Relaxed structures from a DFT study of interstitial Mo in Al5Mo (R-3c)

They can include metastable forms and reference structures, such as a clean host or a free molecule. Learned potentials proposed many of the starting structures, and made any amorphous part.

A periodic cell (Al160Mo33), relaxed in r2SCAN:
193
Lattice="9.8071 5.6621 8.7374 -9.8071 5.6621 8.7374 0 -11.3243 8.7374" pbc="T T T"
Al -1.589 -0.04 2.176
Al 0.021 -2.831 4.31
Al 2.473 1.394 4.299
Al -2.427 1.454 4.25
Mo -2.429 -1.423 4.364
Al 0.02 0 4.416
Mo 0.059 2.789 4.399
Al -0.809 -1.468 6.549
Al -3.19 -0.01 6.533
Al 1.705 -0.012 6.548
Al -0.828 1.437 6.541
Al 4.091 1.437 6.546
Al -5.714 1.463 6.548
Al -3.281 2.768 6.524
Al -5.638 4.236 6.536
Al 4.169 4.21 6.547
Al -0.803 -7.023 6.552
Al -0.75 -4.26 6.553
Al -3.251 -2.809 6.568
Al 1.625 -2.796 6.556
Al 1.653 2.762 6.556
Al -0.694 4.225 6.573
Al 0.046 -8.489 8.667
Al 2.506 -4.263 8.676
Mo -4.887 -2.812 8.727
Al -4.887 0.004 8.665
Al 0.029 -0.019 8.672
Al 4.932 -0.008 8.676
Mo -7.335 1.41 8.739
Mo -2.433 1.4 8.726
Mo 2.483 1.397 8.736
Al -7.329 4.241 8.671
Al -2.436 4.207 8.659
Al 2.477 4.217 8.679
Al 7.388 4.237 8.672
Mo -9.775 5.648 8.73
Mo -4.882 5.643 8.738
Mo -0.002 5.616 8.726
Mo 4.921 5.601 8.719
Al 0.062 -5.707 8.79
Al -2.385 -4.303 8.758
Mo 0.03 -2.848 8.753
Al -2.437 -1.413 8.775
Al 2.484 -1.43 8.787
Al -4.889 2.822 8.774
Al 0.02 2.794 8.796
Al 4.937 2.809 8.793
Al 0.768 -9.874 10.91
Al -1.519 -8.275 10.894
Al 0.865 -7.053 10.907
Al 3.277 -5.675 10.922
Mo -1.227 -5.205 10.946
Al 1.02 -4.146 10.942
Al -3.966 -3.967 10.927
Al 3.364 -2.858 10.934
Al -6.495 -2.819 10.928
Al -1.538 -2.695 10.948
Al 0.853 -1.39 10.914
Al 5.708 -1.41 10.918
Al -4.111 -1.336 10.915
Al 3.333 0.028 10.924
Al -6.497 0.062 10.922
Al -1.579 0.063 10.914
Al -8.945 1.385 10.921
Al -4.043 1.39 10.916
Al 0.878 1.353 10.923
Al 5.779 1.37 10.922
Al -6.569 2.831 10.914
Al -1.669 2.814 10.912
Al 3.255 2.81 10.921
Al 8.151 2.835 10.916
Al 0.863 4.233 10.917
Al -8.946 4.292 10.919
Al -4.066 4.262 10.919
Al 5.778 4.284 10.915
Al -1.663 5.543 10.905
Al -6.502 5.611 10.915
Al 3.321 5.597 10.943
Al 0.585 6.92 10.914
Al -4.135 7.058 10.92
Al -3.294 -6.384 11.063
Al 4.958 -5.684 13.038
Al -4.941 -5.633 13.011
Al 7.388 -1.393 13.033
Al -4.89 2.821 13.05
Al 0.016 2.789 13.048
Al 4.934 2.822 13.044
Al -2.425 7.052 13.042
Al 0.127 -5.654 13.092
Mo -7.353 -4.22 13.112
Mo 2.545 -4.233 13.136
Al -7.339 -1.395 13.05
Al -2.46 -1.412 13.084
Al 2.496 -1.434 13.073
Mo -9.778 0.003 13.099
Mo -4.884 0.009 13.11
Mo 0.02 -0.045 13.1
Mo 4.933 -0.006 13.107
Mo -7.331 4.236 13.102
Mo -2.436 4.22 13.107
Mo 2.465 4.198 13.112
Al 4.952 5.666 13.147
Mo -4.874 8.478 13.096
Al -2.266 -7.064 13.242
Al 2.491 -7.093 13.168
Mo -2.469 -4.238 13.174
Al 0.046 -2.888 13.172
Al -4.887 -2.803 13.175
Al 4.943 -2.829 13.167
Al -7.336 1.419 13.166
Al -2.438 1.4 13.16
Al 2.477 1.383 13.166
Al 7.385 1.422 13.17
Al -4.884 5.646 13.161
Al -0.006 5.595 13.173
Al 2.45 6.905 13.18
Al 4.081 -4.371 15.241
Al 6.676 -2.829 15.215
Al -8.169 -5.598 15.306
Al -3.29 -5.641 15.295
Al 1.651 -5.627 15.309
Al 6.559 -5.624 15.296
Al -5.708 -4.285 15.283
Al -0.822 -4.321 15.298
Al -8.087 -2.824 15.288
Al -3.205 -2.834 15.311
Al 1.748 -2.84 15.329
Al -5.72 -1.369 15.295
Al -0.818 -1.402 15.296
Al 4.115 -1.368 15.315
Al 1.641 -0.081 15.307
Al -8.171 -0.034 15.3
Al -3.267 -0.045 15.3
Al 6.542 -0.03 15.295
Al -5.645 1.406 15.293
Al -0.744 1.394 15.278
Al 4.163 1.42 15.284
Al -3.278 2.864 15.286
Al 1.625 2.854 15.284
Al -5.726 4.194 15.289
Al -0.834 4.181 15.295
Al 4.093 4.199 15.278
Al 1.688 5.608 15.332
Al -3.193 5.653 15.283
Al -0.809 7.12 15.271
Al -3.268 8.436 15.286
Al 1.642 8.433 15.286
Al -0.721 9.894 15.271
Al 5.009 -3.029 17.193
Al 0.028 -2.866 17.413
Al -4.883 -2.845 17.412
Mo 7.346 -1.486 17.378
Al -2.432 1.422 17.41
Al 2.459 1.443 17.401
Al 0.009 5.669 17.42
Al -7.324 -4.252 17.533
Al -2.44 -4.268 17.537
Al 7.437 -4.246 17.548
Mo -7.288 -1.434 17.457
Mo -2.421 -1.423 17.488
Al -4.863 -0.009 17.529
Al 0.009 0.03 17.5
Al 4.954 0.075 17.549
Mo -4.872 2.827 17.473
Mo 0.015 2.837 17.465
Al -2.431 4.25 17.525
Al 2.479 4.253 17.533
Mo -2.421 7.069 17.466
Al 0.029 8.491 17.521
Al 2.477 -4.287 17.577
Mo 2.509 -1.44 17.569
Al 4.572 -1.842 19.283
Al 5.686 -4.226 19.608
Al -4.052 -1.477 19.648
Al 0.678 -1.363 19.612
Al -6.513 -2.791 19.657
Al -1.641 -2.802 19.666
Al -1.702 0.015 19.654
Al 3.07 0.164 19.657
Al -4.043 1.462 19.662
Al 0.798 1.521 19.661
Al -1.605 2.806 19.651
Al 0.786 4.269 19.654
Al -1.582 5.718 19.654
Al 2.622 -2.988 19.913
Mo 0.083 -2.851 21.782
Mo 4.896 -2.817 21.772
Al 0.012 0.024 21.791
Mo -2.417 1.404 21.835
Al -2.419 -1.431 21.903
Al 2.461 -1.348 21.942
Al 0.019 2.857 21.908
Al -0.8 1.374 24.025

A periodic cell (Al160Mo33), relaxed in r2SCAN:
193
Lattice="9.8071 5.6621 8.7374 -9.8071 5.6621 8.7374 0 -11.3243 8.7374" pbc="T T T"
Al 0.818 -1.341 2.197
Al -1.622 -0.026 2.189
Al 0.092 -3.044 4.079
Al 2.419 1.399 4.316
Mo 2.416 -1.429 4.393
Al -2.385 1.394 4.392
Mo -4.862 2.779 4.408
Mo 4.893 2.832 4.373
Al -0.076 0.041 4.492
Al -0.455 -1.95 6.145
Al -3.801 0.137 6.23
Al 4.059 1.442 6.548
Al -0.612 1.87 6.509
Al 6.505 2.784 6.548
Al 1.737 2.871 6.528
Al -0.753 -4.435 6.553
Al 1.815 -2.905 6.582
Al -3.165 -2.556 6.612
Al 1.604 -0.031 6.59
Al -3.281 2.782 6.61
Mo -1.637 -0.168 7.082
Al -4.9 -0.012 8.646
Al 0.007 -8.501 8.671
Al -2.455 -4.262 8.669
Al 2.459 -4.289 8.705
Mo -0.004 -2.824 8.682
Mo 4.883 -2.831 8.724
Al 4.898 0.008 8.678
Mo 2.473 1.447 8.732
Mo 7.348 1.409 8.735
Al -7.357 4.238 8.691
Al -2.426 4.275 8.677
Al 2.472 4.278 8.672
Al 7.347 4.256 8.655
Mo -4.903 5.657 8.744
Mo 9.805 5.657 8.741
Al 0.011 -5.668 8.796
Al 2.461 -1.416 8.808
Al 0.13 0.066 8.794
Mo -2.417 1.47 8.837
Al -4.917 2.813 8.809
Al 4.895 2.83 8.785
Al 0.038 2.93 8.825
Al -2.504 -1.518 8.96
Al 3.221 5.636 10.848
Al 0.762 -9.9 10.923
Al -1.612 -8.454 10.912
Al 3.279 -8.454 10.933
Al -4.044 -7.14 10.93
Al 0.856 -7.094 10.895
Al -1.67 -5.689 10.929
Al 3.236 -5.656 10.916
Al -4.044 -4.213 10.925
Al 0.859 -4.184 10.899
Al 3.304 -2.867 10.923
Al 0.765 -1.416 10.935
Al 5.666 -1.409 10.912
Al -6.497 0.012 10.902
Al 8.181 0.045 10.931
Al 3.291 0.066 10.921
Al -4.075 1.362 10.939
Al 5.737 1.385 10.922
Al -6.627 2.822 10.935
Al 3.222 2.845 10.92
Al 8.087 2.839 10.882
Al -4.059 4.271 10.914
Al 0.831 4.315 10.94
Al 5.729 4.283 10.867
Al -6.517 5.602 10.934
Al -1.619 5.647 10.929
Al -4.151 7.072 10.925
Al 5.7 7.059 10.925
Al -1.568 -2.92 10.952
Al -4.165 -1.427 10.955
Al -1.594 0.073 10.969
Al 0.85 1.418 10.951
Al -1.679 2.868 10.952
Mo 0.053 -8.394 13.034
Al -4.887 -5.683 13.048
Al 0.025 -5.616 13.031
Al 4.914 -5.648 13.039
Al -7.344 -1.455 13.033
Al 2.46 -1.394 13.048
Al 7.355 -1.418 13.038
Al -4.916 2.836 13.046
Mo 7.309 4.236 13.021
Al 4.703 5.607 12.954
Al -2.467 7.088 13.047
Al 2.401 7.087 13.037
Al 2.469 -7.029 13.139
Mo -2.444 -4.248 13.112
Mo 2.463 -4.221 13.099
Al -2.445 -1.425 13.058
Mo -4.897 -0.016 13.107
Mo -0.001 0.007 13.127
Mo 4.903 0.001 13.095
Al -7.314 1.342 13.146
Al -0.015 2.832 13.055
Al 4.925 2.835 13.064
Mo 2.402 4.241 13.09
Mo -2.463 4.26 13.111
Al -2.431 -7.099 13.173
Al -4.897 -2.855 13.17
Al 0.017 -2.815 13.162
Al 4.908 -2.819 13.157
Al -2.461 1.425 13.182
Al 2.467 1.426 13.174
Al 7.345 1.453 13.207
Al -4.915 5.661 13.157
Al -0.027 5.669 13.169
Al -5.661 -7.064 15.298
Al 4.162 -7.055 15.279
Al -0.734 -6.918 15.279
Al -8.196 -5.628 15.296
Al -3.288 -5.611 15.295
Al 1.632 -5.576 15.284
Al 6.514 -5.607 15.28
Al -5.741 -4.301 15.296
Al 4.073 -4.268 15.28
Al -0.836 -4.228 15.3
Al -8.114 -2.856 15.286
Al -3.22 -2.831 15.294
Al 1.691 -2.801 15.284
Al 6.583 -2.832 15.286
Al -5.734 -1.391 15.289
Al -0.837 -1.366 15.296
Al 4.069 -1.366 15.289
Al 8.968 -1.446 15.268
Al -8.184 -0.092 15.281
Al -3.28 -0.058 15.292
Al 1.618 -0.031 15.292
Al 6.516 -0.046 15.274
Al -5.625 1.381 15.291
Al -0.776 1.404 15.299
Al 4.193 1.421 15.286
Al 1.582 2.848 15.286
Al -3.301 2.882 15.295
Al -5.728 4.228 15.276
Al -0.858 4.189 15.285
Al 3.973 4.152 15.274
Al 1.649 5.647 15.289
Al -3.222 5.664 15.29
Al -0.86 7.124 15.292
Al 3.913 7.188 15.293
Al 1.555 8.468 15.306
Mo 4.9 -5.648 17.447
Al -4.905 -2.84 17.424
Al 0.008 -2.809 17.424
Al 4.915 -2.826 17.422
Al -2.457 1.414 17.417
Al 2.469 1.405 17.405
Al -0.029 5.633 17.395
Mo 0.017 -5.609 17.491
Al -7.351 -4.259 17.543
Al -2.452 -4.232 17.539
Al 2.456 -4.201 17.514
Al 7.359 -4.242 17.533
Mo -7.344 -1.426 17.467
Mo -2.453 -1.415 17.478
Mo 2.462 -1.411 17.479
Mo 7.364 -1.41 17.457
Al -4.893 -0.014 17.532
Al 0.001 -0.001 17.533
Al 4.917 -0.005 17.532
Mo -0.007 2.818 17.47
Mo 4.891 2.814 17.48
Al -2.464 4.239 17.537
Al 2.441 4.231 17.531
Mo 2.432 7.072 17.477
Al -0.009 8.487 17.54
Al 0.851 1.431 19.649
Al 0.766 4.192 19.646
Al 0.873 6.911 19.574
Al 0.759 -4.222 19.655
Al -1.609 -2.778 19.66
Al 3.323 -2.791 19.668
Al -4.064 -1.469 19.66
Al 0.857 -1.457 19.666
Al -1.69 0.001 19.657
Al 3.233 -0.009 19.66
Al -4.058 1.466 19.652
Al -1.605 2.783 19.66
Al 3.297 2.762 19.652
Mo -0.005 -2.827 21.847
Al 0.001 -0.012 21.783
Mo -2.451 1.412 21.84
Mo 2.462 1.394 21.844
Mo 0.024 5.583 21.806
Al -2.458 -1.414 21.898
Al 2.463 -1.427 21.91
Al 0.01 2.794 21.887
Al -0.781 -1.413 24.026
Al -0.842 1.357 24.026

A periodic cell (Al160Mo33), relaxed in r2SCAN:
193
Lattice="9.8071 5.6621 8.7374 -9.8071 5.6621 8.7374 0 -11.3243 8.7374" pbc="T T T"
Mo -0.001 -0.003 0.002
Al 0.837 -1.371 2.187
Al 0.76 1.405 2.184
Al -0.004 -2.831 4.312
Al -2.452 1.416 4.304
Al 2.44 1.399 4.316
Mo 2.442 -1.413 4.373
Al -0.005 -0.002 4.433
Mo 0.001 2.83 4.368
Al -3.214 -0.002 6.548
Al -5.741 1.478 6.545
Al -3.294 2.792 6.541
Al -0.761 -4.248 6.558
Al 1.61 -2.776 6.558
Al -0.842 -1.462 6.559
Al 4.044 -1.449 6.558
Al 1.679 -0.014 6.572
Al -0.842 1.453 6.556
Al 4.053 1.456 6.556
Al 1.598 2.774 6.558
Al 6.506 2.787 6.561
Al -0.777 4.235 6.555
Al 4.139 4.227 6.563
Al 2.392 -4.342 8.565
Al -0.003 -8.505 8.673
Mo -2.443 -7.07 8.748
Al -2.448 -4.238 8.674
Mo -4.865 -2.789 8.749
Al -4.896 0.022 8.669
Al 0.014 -0.01 8.695
Al 4.907 -0.002 8.683
Mo -7.36 1.43 8.735
Mo -2.472 1.43 8.715
Mo 2.438 1.435 8.726
Mo 7.357 1.42 8.74
Al -7.356 4.249 8.68
Al -2.455 4.244 8.678
Al 2.447 4.239 8.682
Al 7.353 4.242 8.682
Mo 0 5.639 8.744
Mo 4.909 5.653 8.746
Al -0.018 -5.68 8.789
Mo 0.02 -2.818 8.752
Al -2.45 -1.422 8.783
Al -4.909 2.849 8.78
Al -0.02 2.845 8.792
Al 4.902 2.826 8.808
Al 2.477 -1.439 8.87
Al 3.405 -3.316 10.621
Al -1.614 -8.451 10.923
Al -4.053 -7.115 10.917
Al 0.828 -7.149 10.911
Al 3.206 -5.84 10.936
Al -1.682 -5.648 10.923
Al -4.043 -4.188 10.917
Al 0.859 -4.224 10.904
Al -1.584 -2.849 10.924
Al 5.581 -1.456 10.913
Al -4.13 -1.392 10.91
Al -1.665 0.045 10.86
Al -6.524 0.065 10.926
Al 3.296 0.236 10.883
Al -4.107 1.392 10.891
Al 0.8 1.427 10.913
Al 5.778 1.374 10.934
Al -6.603 2.837 10.916
Al -1.681 2.793 10.938
Al 8.126 2.832 10.924
Al 3.2 2.882 10.933
Al -4.059 4.291 10.912
Al 0.835 4.308 10.911
Al 5.743 4.288 10.929
Al -6.516 5.608 10.922
Al -1.611 5.603 10.919
Al 3.3 5.63 10.93
Al 8.194 5.613 10.924
Al -4.134 7.06 10.925
Al 0.762 7.078 10.921
Al -6.461 -2.816 10.981
Al 0.832 -1.402 11.051
Al 3.216 -1.766 12.38
Al 0.011 -5.681 13.043
Al 4.913 -5.727 13.042
Al -4.894 -5.649 13.043
Al -2.478 -1.385 13.026
Al 7.369 -1.41 13.032
Mo -0.248 0.194 13.033
Al -4.938 2.856 13.032
Al -2.456 7.077 13.049
Al 2.459 7.106 13.039
Mo -4.902 -8.481 13.094
Mo 2.505 -4.255 13.069
Mo -7.346 -4.247 13.113
Mo -2.441 -4.237 13.102
Al -7.364 -1.413 13.051
Mo -4.939 0.004 13.094
Mo 4.894 0.015 13.108
Al -2.581 1.468 13.122
Al 4.882 2.83 13.057
Al -0.028 2.912 13.052
Mo 7.353 4.244 13.105
Mo -2.472 4.283 13.106
Mo 2.448 4.287 13.104
Mo -4.906 8.487 13.103
Al -2.451 -7.071 13.163
Al 2.451 -7.114 13.167
Al 5.127 -3.038 13.224
Al -0.017 -2.929 13.183
Al -4.88 -2.825 13.181
Al -7.371 1.422 13.162
Al 7.36 1.412 13.174
Al 2.402 1.46 13.224
Al -4.912 5.665 13.166
Al -0.003 5.692 13.16
Al 4.908 5.677 13.163
Mo 1.649 -1.047 13.938
Al 3.95 -1.435 15.196
Al -8.213 -0.092 15.249
Al -0.918 1.54 15.233
Al -5.667 -7.066 15.284
Al 1.603 -5.676 15.277
Al -8.187 -5.624 15.292
Al -3.301 -5.61 15.286
Al 6.519 -5.621 15.293
Al -5.741 -4.284 15.29
Al -0.875 -4.336 15.323
Al 4.046 -4.338 15.311
Al -8.119 -2.851 15.287
Al -3.171 -2.812 15.285
Al 6.635 -2.833 15.33
Al -5.741 -1.376 15.284
Al 8.959 -1.372 15.284
Al -0.721 -1.32 15.307
Al 6.483 -0.07 15.292
Al -3.264 -0.038 15.262
Al -5.656 1.413 15.264
Al 4.121 1.413 15.331
Al -3.319 2.912 15.275
Al 6.506 2.87 15.285
Al 1.619 3.056 15.307
Al 4.085 4.224 15.286
Al -0.871 4.276 15.303
Al -3.237 5.68 15.296
Al 1.694 5.734 15.279
Al -0.848 7.141 15.293
Al 1.607 8.475 15.292
Al 1.598 -3.028 15.417
Al 1.458 0.52 15.725
Al -4.897 -2.841 17.402
Al 4.889 -2.811 17.383
Mo 2.421 -1.38 17.44
Al -2.463 1.421 17.39
Mo -4.856 2.817 17.411
Mo 0.029 2.803 17.432
Al 0.005 5.67 17.417
Mo -4.906 -5.657 17.472
Al -7.362 -4.262 17.522
Al -2.464 -4.255 17.539
Al 7.356 -4.254 17.538
Al -0.033 -2.844 17.459
Mo -7.364 -1.449 17.458
Mo -2.454 -1.413 17.461
Al -4.918 -0.008 17.518
Al 4.905 -0.018 17.52
Al -2.454 4.247 17.544
Al 2.475 4.307 17.545
Al -0.002 8.5 17.533
Al 2.461 -4.279 17.562
Al -0.103 -0.008 17.643
Al 2.608 1.566 17.581
Al 5.668 -4.234 19.646
Al -6.515 -2.86 19.644
Al 3.303 -2.77 19.636
Al -4.055 -1.497 19.638
Al -3.958 1.388 19.62
Al -1.582 2.778 19.639
Al 0.768 4.246 19.646
Al -1.611 -2.8 19.662
Al 0.867 -1.471 19.663
Al -1.685 -0.042 19.696
Al 3.231 0 19.669
Al 0.871 1.471 19.669
Al -1.613 5.702 19.653
Al 0.832 7.037 19.657
Mo 0.006 -2.822 21.844
Al 0.027 -0.008 21.792
Mo -2.401 1.389 21.84
Mo -0.005 5.66 21.834
Al -2.443 -1.437 21.909
Al 2.466 -1.41 21.9
Al 0.011 2.83 21.897
Al -0.768 -1.409 24.03
Al -0.823 1.361 24.028

A periodic cell (Al160Mo33), relaxed in r2SCAN:
193
Lattice="9.8071 5.6621 8.7374 -9.8071 5.6621 8.7374 0 -11.3243 8.7374" pbc="T T T"
Al 0.005 -2.834 4.295
Al -2.435 1.421 4.291
Al 2.463 1.398 4.295
Mo -2.432 -1.417 4.358
Al 0.009 0.003 4.411
Al 1.585 -5.698 6.543
Al -0.777 -4.249 6.536
Al -3.253 -2.779 6.542
Al 1.606 -2.791 6.532
Al -0.823 -1.458 6.529
Al -3.194 0.005 6.543
Al 1.695 -0.021 6.537
Al 4.076 1.438 6.539
Al -5.735 1.475 6.536
Al -0.84 1.467 6.533
Al 1.621 2.729 6.537
Al -3.29 2.79 6.539
Al 4.177 4.209 6.547
Al -0.793 4.242 6.552
Al 0.001 0.011 8.646
Al -0.007 -8.492 8.671
Mo -2.448 -7.078 8.733
Mo 2.429 -7.076 8.729
Al -2.463 -4.256 8.654
Al 2.434 -4.254 8.666
Mo -4.869 -2.793 8.738
Mo -0.001 -2.828 8.702
Al -4.891 0.025 8.659
Al 4.925 -0.019 8.658
Mo -2.453 1.431 8.717
Mo 2.467 1.4 8.722
Al 2.499 4.173 8.682
Al 7.387 4.218 8.678
Al -7.348 4.252 8.667
Al -2.44 4.255 8.671
Al -0.018 -5.66 8.78
Al -2.441 -1.403 8.773
Al 2.461 -1.428 8.77
Al -4.9 2.847 8.781
Al 0.007 2.843 8.782
Al 4.937 2.8 8.795
Mo 4.965 5.601 8.759
Al 0.764 -9.909 10.914
Al -1.608 -8.444 10.916
Al 0.836 -7.127 10.905
Al 3.199 -5.669 10.929
Al -1.698 -5.65 10.907
Al -4.07 -4.201 10.908
Al 0.849 -4.203 10.893
Al -1.649 -2.86 10.877
Al 3.317 -2.934 10.877
Al -4.148 -1.395 10.888
Al 0.738 -1.416 10.86
Al 5.676 -1.437 10.903
Al -6.526 0.061 10.91
Al -1.639 0.056 10.877
Al 3.322 0.061 10.874
Al -4.076 1.394 10.899
Al 0.862 1.378 10.89
Al 5.771 1.356 10.914
Al -6.592 2.834 10.906
Al -1.664 2.819 10.914
Al 3.242 2.8 10.926
Al 8.147 2.808 10.916
Al -8.958 4.294 10.908
Al -4.044 4.298 10.903
Al 0.875 4.318 10.893
Al 5.799 4.262 10.919
Al -6.498 5.615 10.905
Al -1.588 5.613 10.894
Al 8.205 5.612 10.906
Al -6.488 -2.805 10.979
Al 3.391 5.529 10.992
Al 2.57 -1.422 12.868
Al -4.893 -5.657 13.043
Al 0 -5.671 13.02
Al 4.908 -5.676 13.032
Al -0.119 -2.912 13.033
Al -2.552 -1.4 13.004
Al 7.357 -1.431 13.033
Mo -0.059 -0.004 12.993
Al -4.911 2.837 13.026
Al 0.026 2.833 13.019
Al 4.928 2.832 13.034
Al -2.439 7.066 13.023
Al 2.466 7.081 13.025
Mo -4.889 -8.492 13.093
Mo 0.015 -8.477 13.104
Al -2.451 -7.07 13.15
Al 2.49 -7.107 13.123
Mo -2.485 -4.251 13.095
Mo 7.351 -4.252 13.108
Mo -7.361 -4.238 13.118
Mo 2.452 -4.241 13.146
Al -7.392 -1.398 13.051
Mo -4.953 0.01 13.075
Mo 4.929 0.001 13.085
Al -7.374 1.418 13.141
Mo -7.351 4.247 13.088
Mo -2.443 4.242 13.084
Mo 2.471 4.26 13.088
Al -4.89 5.658 13.142
Al 0.013 5.658 13.137
Mo -4.896 8.477 13.098
Al -4.937 -2.834 13.156
Al 4.922 -2.837 13.159
Al -2.485 1.406 13.15
Al 2.466 1.407 13.181
Al 7.361 1.394 13.16
Al 4.948 5.671 13.17
Mo 0.968 -1.503 14.747
Al 1.612 -5.858 15.245
Al -0.769 -4.235 15.238
Al 3.8 -1.37 15.216
Al -0.765 1.403 15.218
Al -5.658 -7.074 15.28
Al 6.58 -5.66 15.298
Al -3.273 -5.626 15.28
Al 4.223 -4.398 15.274
Al -5.773 -4.303 15.286
Al -3.349 -2.901 15.3
Al -8.143 -2.832 15.286
Al 6.594 -2.836 15.292
Al -5.79 -1.372 15.281
Al -1.309 -1.365 15.319
Al 8.96 -1.377 15.277
Al 6.484 -0.091 15.28
Al -3.444 0.007 15.287
Al -5.723 1.439 15.265
Al 4.229 1.464 15.292
Al -3.299 2.872 15.271
Al 1.63 3.035 15.272
Al -5.741 4.203 15.271
Al -0.854 4.201 15.267
Al 4.096 4.225 15.276
Al -3.207 5.652 15.27
Al 1.701 5.718 15.259
Al -0.83 7.114 15.269
Al -3.272 8.429 15.28
Al 1.619 8.462 15.277
Al -0.75 9.9 15.277
Al 1.786 0.527 15.594
Al 1.922 -3.416 15.684
Al 0.007 -2.745 17.336
Mo 0.035 -5.639 17.435
Al -4.949 -2.823 17.426
Al 4.881 -2.805 17.358
Al -0.01 -0.069 17.436
Al -2.44 1.386 17.392
Mo 0.028 2.768 17.421
Al 0.009 5.646 17.392
Mo -4.894 -5.653 17.455
Al -7.368 -4.25 17.526
Al -2.416 -4.228 17.512
Al 7.363 -4.249 17.527
Mo -2.559 -1.413 17.531
Mo 2.489 -1.382 17.544
Al -4.952 0 17.535
Al 4.894 -0.018 17.502
Mo -4.902 2.823 17.453
Al -2.437 4.221 17.518
Al 2.473 4.293 17.529
Mo -2.433 7.056 17.459
Mo 2.455 7.082 17.456
Al 0.015 8.485 17.52
Al 2.603 1.559 17.609
Al 2.595 -4.435 17.75
Al -4.12 -4.237 19.632
Al 0.757 -4.211 19.631
Al 5.682 -4.232 19.635
Al -6.522 -2.801 19.649
Al -1.61 -2.78 19.642
Al 0.838 -1.441 19.638
Al 5.744 -1.446 19.644
Al -4.041 1.431 19.637
Al 0.848 1.423 19.64
Al -1.598 2.762 19.635
Al 0.76 4.219 19.635
Al -1.604 5.688 19.643
Al 0.839 7.021 19.637
Al 3.31 -2.754 19.683
Al -4.087 -1.459 19.67
Al -1.675 -0.001 19.653
Al 3.238 0.01 19.698
Mo 0.01 -2.833 21.825
Al -0.001 -0.002 21.77
Mo -0.004 5.655 21.824
Al -2.443 -1.427 21.894
Al 2.453 -1.405 21.911
Al -0.006 2.822 21.881
Al 1.603 0.047 24.023
Al -0.834 1.375 24.017
Mo 0.008 -0.004 26.2
